Relaxed structures from a DFT study of these cases:
- a 2-atom Mo cluster on bare Si(100), with buckled dimers (p(2×2))
- a single Mo adatom on bare Si(100), with buckled dimers (p(2×2))
- a 3-atom Mo cluster on bare Si(100), with buckled dimers (p(2×2))
- a 4-atom Mo cluster on bare Si(100), with buckled dimers (p(2×2))
- a 5-atom Mo cluster on bare Si(100), with buckled dimers (p(2×2))
- a 6-atom Mo cluster on bare Si(100), with buckled dimers (p(2×2))

They can include metastable forms and reference structures, such as a clean host or a free molecule. Learned potentials proposed many of the starting structures, and made any amorphous part.

A slab (H16Mo3Si56, net moment 2 μB), relaxed in r2SCAN+rVV10 with the first 32 atoms held:
75
Lattice="10.8715 0 0 0 10.8715 0 0 0 27.7" pbc="T T F"
H 0.814 0.798 2.007
H 6.227 0.815 2
H 1.92 1.904 2.007
H 7.338 1.927 2
H 3.515 3.532 2.007
H 8.969 3.509 2
H 4.622 4.638 2.007
H 10.08 4.621 2
H 6.25 6.233 2.007
H 0.791 6.251 2
H 7.356 7.34 2.007
H 1.903 7.362 2
H 3.533 8.945 2
H 8.951 8.968 2.007
H 4.644 10.056 2
H 10.057 10.074 2.007
Si 0 0 2.928
Si 5.436 0 2.928
Si 2.718 2.718 2.928
Si 8.154 2.718 2.928
Si 0 5.436 2.928
Si 5.436 5.436 2.928
Si 2.718 8.154 2.928
Si 8.154 8.154 2.928
Si 4.077 1.359 4.287
Si 9.513 1.359 4.287
Si 1.359 4.077 4.287
Si 6.795 4.077 4.287
Si 4.077 6.795 4.287
Si 9.513 6.795 4.287
Si 1.359 9.513 4.287
Si 6.795 9.513 4.287
Si 2.727 0.006 5.649
Si 5.465 2.69 5.648
Si 10.835 2.752 5.65
Si 2.712 5.42 5.629
Si 8.183 5.405 5.65
Si 10.867 8.146 5.639
Si 5.435 8.173 5.646
Si 8.138 0.021 5.654
Si 1.359 1.398 6.926
Si 4.098 4.071 6.93
Si 6.833 6.811 6.918
Si 1.261 6.678 7.005
Si 9.502 9.519 6.952
Si 6.83 1.389 7.094
Si 9.482 4.049 7.114
Si 4.123 9.563 7.05
Si 10.845 0.071 8.235
Si 5.505 5.417 8.202
Si 2.635 8.126 8.186
Si 2.724 2.73 8.263
Si 8.174 8.137 8.288
Si 5.502 0.05 8.532
Si 10.803 5.407 8.536
Si 8.122 2.738 8.595
Si 1.248 9.495 9.534
Si 4.105 6.691 9.55
Si 1.44 4.026 9.747
Si 9.565 1.255 9.821
Si 4.038 1.473 9.763
Si 6.739 4.275 9.825
Si 9.375 6.823 9.817
Si 6.875 9.417 9.777
Mo 3.847 9.219 10.03
Si 2.279 0.385 10.937
Si 0.611 2.131 10.887
Si 4.837 3.394 10.923
Si 3.082 5.095 11.05
Si 5.901 7.603 10.98
Si 10.551 8.464 11.045
Si 8.799 10.207 10.958
Si 7.673 5.951 11.266
Mo 2.033 8.983 11.94
Mo 3.597 7.43 11.953

A slab (H16Mo3Si56), relaxed in r2SCAN+rVV10 with the first 32 atoms held:
75
Lattice="10.8715 0 0 0 10.8715 0 0 0 27.7" pbc="T T F"
H 0.814 0.798 2.007
H 6.227 0.815 2
H 1.92 1.904 2.007
H 7.338 1.927 2
H 3.515 3.532 2.007
H 8.969 3.509 2
H 4.622 4.638 2.007
H 10.08 4.621 2
H 6.25 6.233 2.007
H 0.791 6.251 2
H 7.356 7.34 2.007
H 1.903 7.362 2
H 3.533 8.945 2
H 8.951 8.968 2.007
H 4.644 10.056 2
H 10.057 10.074 2.007
Si 0 0 2.928
Si 5.436 0 2.928
Si 2.718 2.718 2.928
Si 8.154 2.718 2.928
Si 0 5.436 2.928
Si 5.436 5.436 2.928
Si 2.718 8.154 2.928
Si 8.154 8.154 2.928
Si 4.077 1.359 4.287
Si 9.513 1.359 4.287
Si 1.359 4.077 4.287
Si 6.795 4.077 4.287
Si 4.077 6.795 4.287
Si 9.513 6.795 4.287
Si 1.359 9.513 4.287
Si 6.795 9.513 4.287
Si 8.142 0.024 5.65
Si 5.464 2.701 5.649
Si 2.707 5.438 5.64
Si 0.007 8.138 5.64
Si 5.425 8.171 5.646
Si 2.73 10.865 5.646
Si 10.833 2.748 5.654
Si 8.179 5.402 5.654
Si 1.352 1.372 6.917
Si 4.069 4.051 6.938
Si 6.803 6.792 6.917
Si 9.49 9.501 6.938
Si 1.301 6.733 7.038
Si 4.125 9.565 7.044
Si 6.886 1.447 7.088
Si 9.477 4.045 7.117
Si 10.827 0.042 8.213
Si 5.478 5.391 8.213
Si 2.726 2.677 8.265
Si 8.113 8.162 8.265
Si 5.54 0.105 8.435
Si 2.65 8.085 8.405
Si 10.829 5.393 8.493
Si 8.169 2.733 8.641
Si 1.475 4.022 9.722
Si 4.32 6.768 9.688
Si 9.459 6.911 9.722
Si 1.333 9.756 9.687
Si 4.055 1.5 9.822
Si 6.935 9.491 9.822
Si 9.608 1.198 9.857
Si 6.633 4.172 9.857
Mo 4.043 9.478 9.898
Si 7.498 6.157 10.849
Si 0.722 2.062 10.85
Mo 2.104 7.541 10.885
Si 3.099 5.167 11.062
Si 10.602 8.536 11.061
Si 2.414 0.345 11.235
Si 4.828 3.347 11.244
Si 5.782 7.849 11.235
Si 8.782 10.265 11.244
Mo 3.513 8.948 12.048

A slab (H16Mo3Si56, net moment 2 μB), relaxed in r2SCAN+rVV10 with the first 32 atoms held:
75
Lattice="10.8715 0 0 0 10.8715 0 0 0 27.7" pbc="T T F"
H 0.814 0.798 2.007
H 6.227 0.815 2
H 1.92 1.904 2.007
H 7.338 1.927 2
H 3.515 3.532 2.007
H 8.969 3.509 2
H 4.622 4.638 2.007
H 10.08 4.621 2
H 6.25 6.233 2.007
H 0.791 6.251 2
H 7.356 7.34 2.007
H 1.903 7.362 2
H 3.533 8.945 2
H 8.951 8.968 2.007
H 4.644 10.056 2
H 10.057 10.074 2.007
Si 0 0 2.928
Si 5.436 0 2.928
Si 2.718 2.718 2.928
Si 8.154 2.718 2.928
Si 0 5.436 2.928
Si 5.436 5.436 2.928
Si 2.718 8.154 2.928
Si 8.154 8.154 2.928
Si 4.077 1.359 4.287
Si 9.513 1.359 4.287
Si 1.359 4.077 4.287
Si 6.795 4.077 4.287
Si 4.077 6.795 4.287
Si 9.513 6.795 4.287
Si 1.359 9.513 4.287
Si 6.795 9.513 4.287
Si 8.164 0.009 5.629
Si 5.447 2.725 5.632
Si 5.422 8.149 5.643
Si 2.71 10.862 5.643
Si 10.839 2.756 5.655
Si 8.19 5.404 5.651
Si 2.691 5.457 5.65
Si 0.024 8.124 5.65
Si 1.329 1.358 6.934
Si 4.066 4.085 6.936
Si 6.789 6.758 6.926
Si 9.519 9.498 6.932
Si 6.914 1.473 7.009
Si 4.021 9.461 7.036
Si 9.541 4.108 7.13
Si 1.317 6.75 7.109
Si 5.479 0.052 8.163
Si 2.654 2.76 8.234
Si 8.176 8.092 8.221
Si 10.841 0.012 8.263
Si 5.448 5.409 8.268
Si 2.657 8.094 8.523
Si 8.201 2.774 8.559
Si 10.863 5.44 8.636
Si 4.102 1.458 9.519
Si 6.899 9.541 9.524
Si 9.65 1.329 9.791
Si 6.767 4.228 9.803
Si 4.15 6.691 9.755
Si 1.236 9.572 9.753
Si 1.433 3.919 9.865
Si 9.328 6.873 9.858
Mo 4.334 9.782 10.078
Si 2.263 0.517 10.891
Si 3.376 4.755 10.906
Si 5.958 7.721 10.909
Si 10.185 8.796 10.928
Si 8.498 10.57 11.046
Si 5.137 3.066 11.053
Si 0.531 2.146 11.186
Si 7.591 5.967 11.234
Mo 4.557 0.749 11.916
Mo 6.152 10.042 11.912

A slab (H16Mo3Si56), relaxed in r2SCAN+rVV10 with the first 32 atoms held:
75
Lattice="10.8715 0 0 0 10.8715 0 0 0 27.7" pbc="T T F"
H 0.814 0.798 2.007
H 6.227 0.815 2
H 1.92 1.904 2.007
H 7.338 1.927 2
H 3.515 3.532 2.007
H 8.969 3.509 2
H 4.622 4.638 2.007
H 10.08 4.621 2
H 6.25 6.233 2.007
H 0.791 6.251 2
H 7.356 7.34 2.007
H 1.903 7.362 2
H 3.533 8.945 2
H 8.951 8.968 2.007
H 4.644 10.056 2
H 10.057 10.074 2.007
Si 0 0 2.928
Si 5.436 0 2.928
Si 2.718 2.718 2.928
Si 8.154 2.718 2.928
Si 0 5.436 2.928
Si 5.436 5.436 2.928
Si 2.718 8.154 2.928
Si 8.154 8.154 2.928
Si 4.077 1.359 4.287
Si 9.513 1.359 4.287
Si 1.359 4.077 4.287
Si 6.795 4.077 4.287
Si 4.077 6.795 4.287
Si 9.513 6.795 4.287
Si 1.359 9.513 4.287
Si 6.795 9.513 4.287
Si 0.01 2.727 5.628
Si 5.434 2.703 5.639
Si 2.704 5.458 5.65
Si 8.159 5.45 5.628
Si 0.027 8.135 5.649
Si 8.143 10.865 5.639
Si 5.399 8.181 5.659
Si 2.741 10.839 5.659
Si 1.358 1.348 6.939
Si 4.045 4.061 6.949
Si 6.78 6.798 6.939
Si 9.5 9.477 6.949
Si 6.736 1.296 7.028
Si 9.579 4.147 6.968
Si 1.423 6.855 7.088
Si 4.054 9.493 7.125
Si 8.156 2.721 8.191
Si 5.402 5.441 8.244
Si 0.005 10.837 8.244
Si 2.679 2.712 8.287
Si 8.148 8.114 8.287
Si 0.089 5.525 8.47
Si 5.404 10.839 8.519
Si 2.724 8.159 8.616
Si 9.556 1.332 9.598
Si 6.769 4.12 9.597
Si 4.001 1.447 9.76
Si 1.415 3.999 9.813
Si 9.435 6.851 9.813
Si 6.883 9.436 9.761
Mo 9.404 3.967 9.932
Si 4.196 6.674 9.85
Si 1.239 9.631 9.85
Si 2.08 0.682 10.946
Si 6.119 7.514 10.945
Si 3.379 4.768 11.013
Si 10.204 8.815 11.012
Si 5.172 3.043 11.088
Si 8.479 10.607 11.088
Si 0.231 2.314 11.176
Si 7.751 5.666 11.176
Mo 7.626 2.189 11.269
Mo 9.02 3.583 12.23

A slab (H16Mo3Si56, net moment 2 μB), relaxed in r2SCAN+rVV10 with the first 32 atoms held:
75
Lattice="10.8715 0 0 0 10.8715 0 0 0 27.7" pbc="T T F"
H 0.814 0.798 2.007
H 6.227 0.815 2
H 1.92 1.904 2.007
H 7.338 1.927 2
H 3.515 3.532 2.007
H 8.969 3.509 2
H 4.622 4.638 2.007
H 10.08 4.621 2
H 6.25 6.233 2.007
H 0.791 6.251 2
H 7.356 7.34 2.007
H 1.903 7.362 2
H 3.533 8.945 2
H 8.951 8.968 2.007
H 4.644 10.056 2
H 10.057 10.074 2.007
Si 0 0 2.928
Si 5.436 0 2.928
Si 2.718 2.718 2.928
Si 8.154 2.718 2.928
Si 0 5.436 2.928
Si 5.436 5.436 2.928
Si 2.718 8.154 2.928
Si 8.154 8.154 2.928
Si 4.077 1.359 4.287
Si 9.513 1.359 4.287
Si 1.359 4.077 4.287
Si 6.795 4.077 4.287
Si 4.077 6.795 4.287
Si 9.513 6.795 4.287
Si 1.359 9.513 4.287
Si 6.795 9.513 4.287
Si 10.855 2.717 5.636
Si 2.73 5.444 5.644
Si 8.135 5.436 5.621
Si 2.735 10.856 5.649
Si 8.126 0.026 5.651
Si 5.473 2.678 5.651
Si 0.019 8.151 5.651
Si 5.408 8.188 5.65
Si 1.376 1.365 6.943
Si 4.12 4.079 6.927
Si 6.783 6.814 6.932
Si 9.527 9.548 6.933
Si 9.383 3.986 6.996
Si 6.772 1.32 7.121
Si 1.416 6.828 7.051
Si 4.102 9.555 7.102
Si 2.805 2.685 8.236
Si 10.85 5.335 8.178
Si 8.153 8.192 8.222
Si 0.012 0.014 8.275
Si 5.474 5.423 8.265
Si 8.095 2.683 8.535
Si 2.78 8.208 8.536
Si 5.418 0.01 8.61
Si 1.321 3.93 9.508
Si 9.473 6.814 9.557
Si 9.59 1.289 9.763
Si 6.67 4.116 9.797
Si 4.187 6.707 9.76
Si 6.879 9.38 9.813
Si 1.319 9.634 9.788
Si 4.032 1.542 9.869
Mo 1.131 6.511 10.053
Si 3.177 4.89 10.91
Si 6.12 7.46 10.943
Si 8.775 10.259 10.888
Si 2.13 0.667 10.953
Si 7.866 5.73 11.035
Si 10.453 8.571 11.018
Si 0.357 2.358 11.072
Si 4.948 3.277 11.234
Mo 0.886 4.713 11.925
Mo 10.191 6.27 11.951

A slab (H16Mo3Si56), relaxed in r2SCAN+rVV10 with the first 32 atoms held:
75
Lattice="10.8715 0 0 0 10.8715 0 0 0 27.7" pbc="T T F"
H 0.814 0.798 2.007
H 6.227 0.815 2
H 1.92 1.904 2.007
H 7.338 1.927 2
H 3.515 3.532 2.007
H 8.969 3.509 2
H 4.622 4.638 2.007
H 10.08 4.621 2
H 6.25 6.233 2.007
H 0.791 6.251 2
H 7.356 7.34 2.007
H 1.903 7.362 2
H 3.533 8.945 2
H 8.951 8.968 2.007
H 4.644 10.056 2
H 10.057 10.074 2.007
Si 0 0 2.928
Si 5.436 0 2.928
Si 2.718 2.718 2.928
Si 8.154 2.718 2.928
Si 0 5.436 2.928
Si 5.436 5.436 2.928
Si 2.718 8.154 2.928
Si 8.154 8.154 2.928
Si 4.077 1.359 4.287
Si 9.513 1.359 4.287
Si 1.359 4.077 4.287
Si 6.795 4.077 4.287
Si 4.077 6.795 4.287
Si 9.513 6.795 4.287
Si 1.359 9.513 4.287
Si 6.795 9.513 4.287
Si 2.722 0.007 5.641
Si 8.125 0.025 5.646
Si 5.486 2.67 5.646
Si 10.841 2.735 5.636
Si 2.729 5.416 5.632
Si 8.15 5.438 5.65
Si 0.032 8.129 5.639
Si 5.419 8.182 5.659
Si 1.381 1.409 6.937
Si 4.118 4.055 6.91
Si 9.526 9.52 6.894
Si 9.43 4.012 7.048
Si 1.362 6.74 7.027
Si 6.805 6.831 6.972
Si 6.801 1.343 7.127
Si 4.136 9.627 7.073
Si 10.795 0.1 8.197
Si 5.444 5.427 8.248
Si 2.75 2.751 8.26
Si 2.828 8.141 8.312
Si 8.19 8.212 8.275
Si 10.807 5.329 8.383
Si 5.44 0.061 8.609
Si 8.121 2.701 8.57
Si 1.098 9.509 9.586
Si 1.378 3.97 9.707
Si 4.228 6.789 9.72
Si 9.56 6.888 9.713
Si 9.637 1.335 9.832
Si 6.585 4.059 9.83
Si 6.907 9.461 9.822
Si 4.008 1.557 9.85
Mo 1.346 6.963 9.874
Si 7.49 6.1 10.5
Si 9.005 10.112 10.743
Si 2.091 0.645 10.929
Si 3.183 4.984 10.932
Si 5.923 7.712 11.117
Si 0.464 2.335 11.174
Si 4.91 3.219 11.343
Mo 10.784 8.397 11.459
Mo 2.002 9.184 11.809
Si 2.298 6.796 12.13

A slab (H16Mo3Si56), relaxed in PBEsol with the first 32 atoms held:
75
Lattice="10.8715 0 0 0 10.8715 0 0 0 27.7" pbc="T T F"
H 0.814 0.798 2.007
H 6.227 0.815 2
H 1.92 1.904 2.007
H 7.338 1.927 2
H 3.515 3.532 2.007
H 8.969 3.509 2
H 4.622 4.638 2.007
H 10.08 4.621 2
H 6.25 6.233 2.007
H 0.791 6.251 2
H 7.356 7.34 2.007
H 1.903 7.362 2
H 3.533 8.945 2
H 8.951 8.968 2.007
H 4.644 10.056 2
H 10.057 10.074 2.007
Si 0 0 2.928
Si 5.436 0 2.928
Si 2.718 2.718 2.928
Si 8.154 2.718 2.928
Si 0 5.436 2.928
Si 5.436 5.436 2.928
Si 2.718 8.154 2.928
Si 8.154 8.154 2.928
Si 4.077 1.359 4.287
Si 9.513 1.359 4.287
Si 1.359 4.077 4.287
Si 6.795 4.077 4.287
Si 4.077 6.795 4.287
Si 9.513 6.795 4.287
Si 1.359 9.513 4.287
Si 6.795 9.513 4.287
Si 8.169 -0.001 5.622
Si 5.441 2.728 5.62
Si 10.837 2.756 5.648
Si 8.188 5.406 5.649
Si 2.693 5.453 5.643
Si 0.021 8.125 5.643
Si 5.422 8.154 5.647
Si 2.715 10.861 5.647
Si 1.316 1.352 6.927
Si 4.057 4.072 6.929
Si 6.785 6.757 6.929
Si 9.512 9.488 6.934
Si 6.912 1.474 6.974
Si 4.013 9.452 7.042
Si 9.537 4.104 7.115
Si 1.309 6.742 7.082
Si 5.5 0.052 8.14
Si 2.65 2.745 8.232
Si 8.19 8.076 8.24
Si 5.436 5.394 8.255
Si 10.833 10.87 8.258
Si 8.202 2.764 8.535
Si 2.642 8.083 8.487
Si 10.867 5.428 8.608
Si 4.135 1.465 9.484
Si 6.923 9.585 9.478
Si 4.141 6.717 9.718
Si 1.277 9.575 9.726
Si 9.669 1.348 9.776
Si 1.379 3.88 9.846
Si 6.781 4.225 9.774
Si 9.314 6.798 9.854
Mo 4.329 9.753 9.991
Si 3.447 4.643 10.617
Si 10.07 8.876 10.613
Si 5.964 7.727 10.831
Si 2.291 0.513 10.857
Si 5.189 3.026 11.032
Si 8.47 10.63 11.039
Si 0.527 2.126 11.229
Si 7.558 5.949 11.237
Mo 4.603 0.687 11.853
Mo 6.13 10.031 11.852

A slab (H16Mo3Si56, net moment 2 μB), relaxed in rev-vdW-DF2 with the first 32 atoms held:
75
Lattice="10.8715 0 0 0 10.8715 0 0 0 27.7" pbc="T T F"
H 0.814 0.798 2.007
H 6.227 0.815 2
H 1.92 1.904 2.007
H 7.338 1.927 2
H 3.515 3.532 2.007
H 8.969 3.509 2
H 4.622 4.638 2.007
H 10.08 4.621 2
H 6.25 6.233 2.007
H 0.791 6.251 2
H 7.356 7.34 2.007
H 1.903 7.362 2
H 3.533 8.945 2
H 8.951 8.968 2.007
H 4.644 10.056 2
H 10.057 10.074 2.007
Si 0 0 2.928
Si 5.436 0 2.928
Si 2.718 2.718 2.928
Si 8.154 2.718 2.928
Si 0 5.436 2.928
Si 5.436 5.436 2.928
Si 2.718 8.154 2.928
Si 8.154 8.154 2.928
Si 4.077 1.359 4.287
Si 9.513 1.359 4.287
Si 1.359 4.077 4.287
Si 6.795 4.077 4.287
Si 4.077 6.795 4.287
Si 9.513 6.795 4.287
Si 1.359 9.513 4.287
Si 6.795 9.513 4.287
Si 8.167 0.004 5.639
Si 5.444 2.727 5.638
Si 10.84 2.756 5.663
Si 8.188 5.408 5.663
Si 2.693 5.453 5.661
Si 0.021 8.125 5.661
Si 5.423 8.15 5.653
Si 2.71 10.863 5.653
Si 1.321 1.351 6.95
Si 6.911 1.472 7.014
Si 4.062 4.075 6.96
Si 6.784 6.761 6.951
Si 9.515 9.494 6.961
Si 9.54 4.107 7.146
Si 1.312 6.744 7.122
Si 4.016 9.456 7.056
Si 5.484 0.047 8.191
Si 10.834 0.011 8.296
Si 2.648 2.745 8.266
Si 5.447 5.399 8.296
Si 8.181 8.083 8.268
Si 2.656 8.091 8.535
Si 8.204 2.767 8.579
Si 10.869 5.432 8.663
Si 4.141 1.478 9.553
Si 6.915 9.578 9.556
Si 9.669 1.352 9.835
Si 6.788 4.234 9.833
Si 4.136 6.683 9.785
Si 1.247 9.57 9.784
Si 1.422 3.899 9.905
Si 9.334 6.855 9.907
Mo 4.331 9.768 10.144
Si 2.275 0.515 10.92
Si 3.38 4.734 10.94
Si 5.952 7.71 10.921
Si 10.168 8.816 10.936
Si 5.179 3.057 11.103
Si 8.494 10.616 11.108
Si 0.516 2.166 11.308
Si 7.601 5.949 11.312
Mo 4.604 0.715 11.963
Mo 6.149 10.041 11.961

A slab (H16Mo3Si56), relaxed in PBEsol with the first 32 atoms held:
75
Lattice="10.8715 0 0 0 10.8715 0 0 0 27.7" pbc="T T F"
H 0.814 0.798 2.007
H 6.227 0.815 2
H 1.92 1.904 2.007
H 7.338 1.927 2
H 3.515 3.532 2.007
H 8.969 3.509 2
H 4.622 4.638 2.007
H 10.08 4.621 2
H 6.25 6.233 2.007
H 0.791 6.251 2
H 7.356 7.34 2.007
H 1.903 7.362 2
H 3.533 8.945 2
H 8.951 8.968 2.007
H 4.644 10.056 2
H 10.057 10.074 2.007
Si 0 0 2.928
Si 5.436 0 2.928
Si 2.718 2.718 2.928
Si 8.154 2.718 2.928
Si 0 5.436 2.928
Si 5.436 5.436 2.928
Si 2.718 8.154 2.928
Si 8.154 8.154 2.928
Si 4.077 1.359 4.287
Si 9.513 1.359 4.287
Si 1.359 4.077 4.287
Si 6.795 4.077 4.287
Si 4.077 6.795 4.287
Si 9.513 6.795 4.287
Si 1.359 9.513 4.287
Si 6.795 9.513 4.287
Si 8.145 0 5.626
Si 5.441 2.704 5.627
Si 10.86 2.735 5.641
Si 8.165 5.43 5.641
Si 2.703 5.46 5.644
Si 0.03 8.134 5.644
Si 5.392 8.191 5.649
Si 2.75 10.833 5.65
Si 1.372 1.356 6.906
Si 4.052 4.059 6.929
Si 6.787 6.813 6.906
Si 9.5 9.483 6.928
Si 6.727 1.285 7.007
Si 9.561 4.131 7.04
Si 1.462 6.893 7.086
Si 4.039 9.479 7.128
Si 5.393 5.48 8.195
Si 0.044 10.827 8.194
Si 2.667 2.729 8.265
Si 8.164 8.104 8.265
Si 8.079 2.64 8.355
Si 0.114 5.553 8.423
Si 5.397 10.833 8.49
Si 2.735 8.169 8.66
Si 9.789 1.375 9.651
Si 4.058 1.503 9.725
Si 6.816 4.358 9.652
Si 6.939 9.493 9.725
Si 1.52 4.089 9.808
Si 9.524 6.959 9.809
Mo 9.486 4.047 9.862
Si 4.158 6.593 9.864
Si 1.158 9.592 9.863
Si 1.996 0.79 10.694
Si 6.226 7.434 10.701
Mo 7.53 2.099 10.798
Si 5.198 3.143 11.052
Si 8.574 10.637 11.055
Si 0.36 2.466 11.217
Si 7.903 5.799 11.22
Si 3.345 4.835 11.31
Si 10.269 8.784 11.311
Mo 8.942 3.508 11.997

A slab (H16Mo3Si56), relaxed in rev-vdW-DF2 with the first 32 atoms held:
75
Lattice="10.8715 0 0 0 10.8715 0 0 0 27.7" pbc="T T F"
H 0.814 0.798 2.007
H 6.227 0.815 2
H 1.92 1.904 2.007
H 7.338 1.927 2
H 3.515 3.532 2.007
H 8.969 3.509 2
H 4.622 4.638 2.007
H 10.08 4.621 2
H 6.25 6.233 2.007
H 0.791 6.251 2
H 7.356 7.34 2.007
H 1.903 7.362 2
H 3.533 8.945 2
H 8.951 8.968 2.007
H 4.644 10.056 2
H 10.057 10.074 2.007
Si 0 0 2.928
Si 5.436 0 2.928
Si 2.718 2.718 2.928
Si 8.154 2.718 2.928
Si 0 5.436 2.928
Si 5.436 5.436 2.928
Si 2.718 8.154 2.928
Si 8.154 8.154 2.928
Si 4.077 1.359 4.287
Si 9.513 1.359 4.287
Si 1.359 4.077 4.287
Si 6.795 4.077 4.287
Si 4.077 6.795 4.287
Si 9.513 6.795 4.287
Si 1.359 9.513 4.287
Si 6.795 9.513 4.287
Si 8.146 0 5.639
Si 5.441 2.705 5.639
Si 10.861 2.732 5.659
Si 8.163 5.431 5.659
Si 2.704 5.458 5.656
Si 0.028 8.135 5.656
Si 5.398 8.187 5.663
Si 2.746 10.838 5.663
Si 1.375 1.357 6.943
Si 6.789 6.815 6.943
Si 6.733 1.292 7.029
Si 4.054 4.062 6.953
Si 9.502 9.486 6.953
Si 9.561 4.13 7.07
Si 1.455 6.887 7.106
Si 4.043 9.483 7.142
Si 5.389 5.48 8.235
Si 0.043 10.825 8.235
Si 2.675 2.735 8.305
Si 8.171 8.111 8.305
Si 8.069 2.633 8.422
Si 0.11 5.547 8.466
Si 5.402 10.837 8.515
Si 2.736 8.171 8.677
Si 9.791 1.352 9.727
Si 6.788 4.357 9.726
Si 4.064 1.501 9.769
Si 6.936 9.498 9.77
Mo 9.481 4.045 9.932
Si 1.526 4.087 9.87
Si 4.149 6.603 9.904
Si 9.522 6.962 9.87
Si 1.167 9.584 9.903
Si 2.05 0.742 10.819
Si 6.177 7.485 10.825
Mo 7.53 2.096 10.891
Si 5.181 3.131 11.143
Si 8.563 10.618 11.144
Si 0.381 2.439 11.283
Si 7.876 5.816 11.285
Si 3.309 4.882 11.411
Si 10.316 8.747 11.411
Mo 8.966 3.529 12.08

A slab (H16Mo4Si56, net moment 2 μB), relaxed in r2SCAN+rVV10 with the first 32 atoms held:
76
Lattice="10.8715 0 0 0 10.8715 0 0 0 27.7" pbc="T T F"
H 0.814 0.798 2.007
H 6.227 0.815 2
H 1.92 1.904 2.007
H 7.338 1.927 2
H 3.515 3.532 2.007
H 8.969 3.509 2
H 4.622 4.638 2.007
H 10.08 4.621 2
H 6.25 6.233 2.007
H 0.791 6.251 2
H 7.356 7.34 2.007
H 1.903 7.362 2
H 3.533 8.945 2
H 8.951 8.968 2.007
H 4.644 10.056 2
H 10.057 10.074 2.007
Si 0 0 2.928
Si 5.436 0 2.928
Si 2.718 2.718 2.928
Si 8.154 2.718 2.928
Si 0 5.436 2.928
Si 5.436 5.436 2.928
Si 2.718 8.154 2.928
Si 8.154 8.154 2.928
Si 4.077 1.359 4.287
Si 9.513 1.359 4.287
Si 1.359 4.077 4.287
Si 6.795 4.077 4.287
Si 4.077 6.795 4.287
Si 9.513 6.795 4.287
Si 1.359 9.513 4.287
Si 6.795 9.513 4.287
Si 0.011 2.73 5.641
Si 5.426 2.707 5.641
Si 2.691 5.462 5.65
Si 8.157 5.455 5.64
Si 2.745 10.845 5.649
Si 8.151 10.853 5.641
Si 0.035 8.122 5.653
Si 5.401 8.187 5.653
Si 1.379 1.347 6.931
Si 4.056 4.089 6.932
Si 6.792 6.836 6.935
Si 9.515 9.471 6.937
Si 6.689 1.244 7.008
Si 9.617 4.194 7.007
Si 1.411 6.836 7.113
Si 4.024 9.473 7.113
Si 8.17 2.703 8.044
Si 5.357 5.525 8.216
Si 0.079 10.782 8.216
Si 2.719 2.716 8.263
Si 8.154 8.151 8.292
Si 0.048 5.524 8.543
Si 5.39 10.781 8.544
Si 2.717 8.155 8.639
Si 9.625 1.285 9.506
Si 6.683 4.157 9.509
Si 3.996 1.417 9.76
Si 1.441 4.014 9.755
Si 9.449 6.915 9.815
Si 6.859 9.388 9.812
Si 4.284 6.804 9.857
Si 1.156 9.509 9.858
Mo 7.116 1.665 9.959
Mo 9.178 3.793 9.96
Si 3.378 4.85 10.826
Si 2.078 0.572 10.87
Si 7.671 5.87 11.037
Si 8.633 10.442 11.027
Si 0.425 2.305 11.068
Si 5.01 3.132 11.071
Si 5.996 7.679 11.306
Si 10.314 8.63 11.304
Mo 8.973 1.905 11.886
Mo 7.329 3.539 11.895

A slab (H16Mo4Si56, net moment 1 μB), relaxed in r2SCAN+rVV10 with the first 32 atoms held:
76
Lattice="10.8715 0 0 0 10.8715 0 0 0 27.7" pbc="T T F"
H 0.814 0.798 2.007
H 6.227 0.815 2
H 1.92 1.904 2.007
H 7.338 1.927 2
H 3.515 3.532 2.007
H 8.969 3.509 2
H 4.622 4.638 2.007
H 10.08 4.621 2
H 6.25 6.233 2.007
H 0.791 6.251 2
H 7.356 7.34 2.007
H 1.903 7.362 2
H 3.533 8.945 2
H 8.951 8.968 2.007
H 4.644 10.056 2
H 10.057 10.074 2.007
Si 0 0 2.928
Si 5.436 0 2.928
Si 2.718 2.718 2.928
Si 8.154 2.718 2.928
Si 0 5.436 2.928
Si 5.436 5.436 2.928
Si 2.718 8.154 2.928
Si 8.154 8.154 2.928
Si 4.077 1.359 4.287
Si 9.513 1.359 4.287
Si 1.359 4.077 4.287
Si 6.795 4.077 4.287
Si 4.077 6.795 4.287
Si 9.513 6.795 4.287
Si 1.359 9.513 4.287
Si 6.795 9.513 4.287
Si 0.005 2.734 5.641
Si 5.431 2.703 5.641
Si 2.689 5.463 5.645
Si 8.159 5.454 5.633
Si 0.037 8.12 5.649
Si 5.399 8.189 5.649
Si 2.746 10.845 5.645
Si 8.147 10.855 5.635
Si 1.38 1.348 6.927
Si 4.056 4.088 6.927
Si 6.791 6.834 6.926
Si 9.516 9.473 6.928
Si 6.694 1.239 7.013
Si 9.613 4.199 7.011
Si 1.415 6.837 7.119
Si 4.02 9.473 7.119
Si 8.169 2.705 8.009
Si 5.361 5.524 8.207
Si 0.077 10.783 8.207
Si 2.719 2.718 8.255
Si 8.153 8.152 8.274
Si 0.052 5.531 8.54
Si 5.383 10.777 8.542
Si 2.717 8.155 8.651
Si 9.636 1.303 9.493
Si 6.67 4.138 9.5
Si 1.45 4.018 9.749
Si 3.986 1.418 9.754
Si 9.441 6.921 9.801
Si 6.861 9.382 9.799
Mo 7.126 1.662 9.942
Mo 9.171 3.792 9.942
Si 4.296 6.791 9.858
Si 1.141 9.52 9.861
Si 2.066 0.585 10.873
Si 3.375 4.849 10.855
Si 7.668 5.855 11.019
Si 8.632 10.458 11.004
Si 0.421 2.318 11.066
Si 5.009 3.119 11.078
Si 6.006 7.673 11.306
Si 10.296 8.64 11.301
Mo 8.976 1.911 11.877
Mo 7.324 3.536 11.887
